Relaxed point defects in Hf3SiC2 (P63/mmc)

Each is one defect in a periodic cell, named by the atoms that it adds and removes. Nearby atoms may have rearranged, and its site needn't be the most stable one. Unless it was free, the lattice is the bulk crystal's, which may come from another functional.

O in place of one C atom (C35Hf54OSi18), relaxed in r2SCAN:
108
Lattice="-9.8805 0 0 4.9402 -8.5568 0 0 0 18.5396" pbc="T T T"
Hf -3.294 -5.705 -0.002
Hf 3.294 -5.705 -0.002
Hf 0 0 -0.002
C -3.293 -7.607 1.374
C 0 -7.605 1.372
C 3.293 -7.607 1.374
C -4.94 -4.753 1.374
C -1.646 -4.753 1.369
C 1.646 -4.753 1.369
C -6.588 -1.902 1.372
C -3.293 -1.902 1.372
C 0 -1.903 1.369
Hf -4.94 -6.655 2.575
Hf -1.646 -6.654 2.576
Hf 1.646 -6.654 2.576
Hf -6.589 -3.803 2.576
Hf -3.292 -3.803 2.576
Hf 0 -3.803 2.573
Hf -8.235 -0.952 2.576
Hf -4.94 -0.951 2.578
Hf -1.646 -0.952 2.576
Si -1.65 -8.555 4.632
Si 1.65 -8.555 4.632
Si 4.94 -8.555 4.635
Si -3.295 -5.705 4.635
Si 0 -5.694 4.642
Si 3.295 -5.705 4.635
Si -4.94 -2.856 4.632
Si -1.638 -2.858 4.642
Si 1.638 -2.858 4.642
Hf -4.94 -6.655 6.695
Hf -1.642 -6.657 6.69
Hf 1.642 -6.657 6.69
Hf -6.588 -3.798 6.69
Hf -3.293 -3.798 6.69
Hf 0 -3.803 6.709
Hf -8.23 -0.954 6.69
Hf -4.94 -0.951 6.692
Hf -1.651 -0.954 6.69
C -3.303 -7.601 7.914
C 0 -7.606 7.9
C 3.303 -7.601 7.914
C -4.94 -4.764 7.914
C -1.653 -4.758 7.91
C 1.653 -4.758 7.91
C -6.587 -1.902 7.9
C -3.293 -1.902 7.9
C 0 -1.894 7.91
Hf -3.248 -5.678 9.243
Hf 3.248 -5.678 9.243
Hf 0 -0.053 9.243
Hf 0 -5.704 9.278
Hf -4.94 -2.851 9.271
Hf -1.646 -2.852 9.278
Hf 1.646 -2.852 9.278
Hf -6.586 -0.001 9.271
Hf -3.294 -0.001 9.271
O -4.94 -6.655 10.634
C -1.665 -6.653 10.641
C 1.665 -6.653 10.641
C -6.58 -3.82 10.641
C -3.3 -3.82 10.641
C -4.94 -0.951 10.645
C -8.245 -0.936 10.641
C -1.636 -0.936 10.641
C 0 -3.803 10.655
Hf -3.27 -7.62 11.863
Hf 0 -7.606 11.85
Hf 3.27 -7.62 11.863
Hf -1.648 -4.754 11.86
Hf 1.648 -4.754 11.86
Hf -4.94 -4.726 11.863
Hf -6.587 -1.902 11.85
Hf -3.293 -1.902 11.85
Hf 0 -1.9 11.86
Si -1.651 -8.554 13.898
Si 1.651 -8.554 13.898
Si -4.94 -8.504 13.897
Si -6.542 -5.731 13.897
Si -3.339 -5.731 13.897
Si 0 -5.701 13.907
Si -4.94 -2.857 13.898
Si -1.644 -2.854 13.907
Si 1.644 -2.854 13.907
Hf -3.294 -7.606 15.963
Hf 0 -7.607 15.956
Hf 3.294 -7.606 15.963
Hf -4.94 -4.754 15.963
Hf -1.65 -4.756 15.954
Hf 1.65 -4.756 15.954
Hf -6.586 -1.901 15.956
Hf -3.294 -1.901 15.956
Hf 0 -1.897 15.954
C -4.94 -6.655 17.17
C -1.646 -6.655 17.163
C 1.646 -6.655 17.163
C -6.587 -3.802 17.163
C -3.293 -3.802 17.163
C 0 -3.803 17.157
C -8.233 -0.951 17.163
C -4.94 -0.951 17.164
C -1.647 -0.951 17.163
Hf 0 -5.704 18.535
Hf -4.94 -2.852 18.538
Hf -1.647 -2.852 18.535
Hf 1.647 -2.852 18.535
Hf -6.587 0 18.538
Hf -3.293 0 18.538
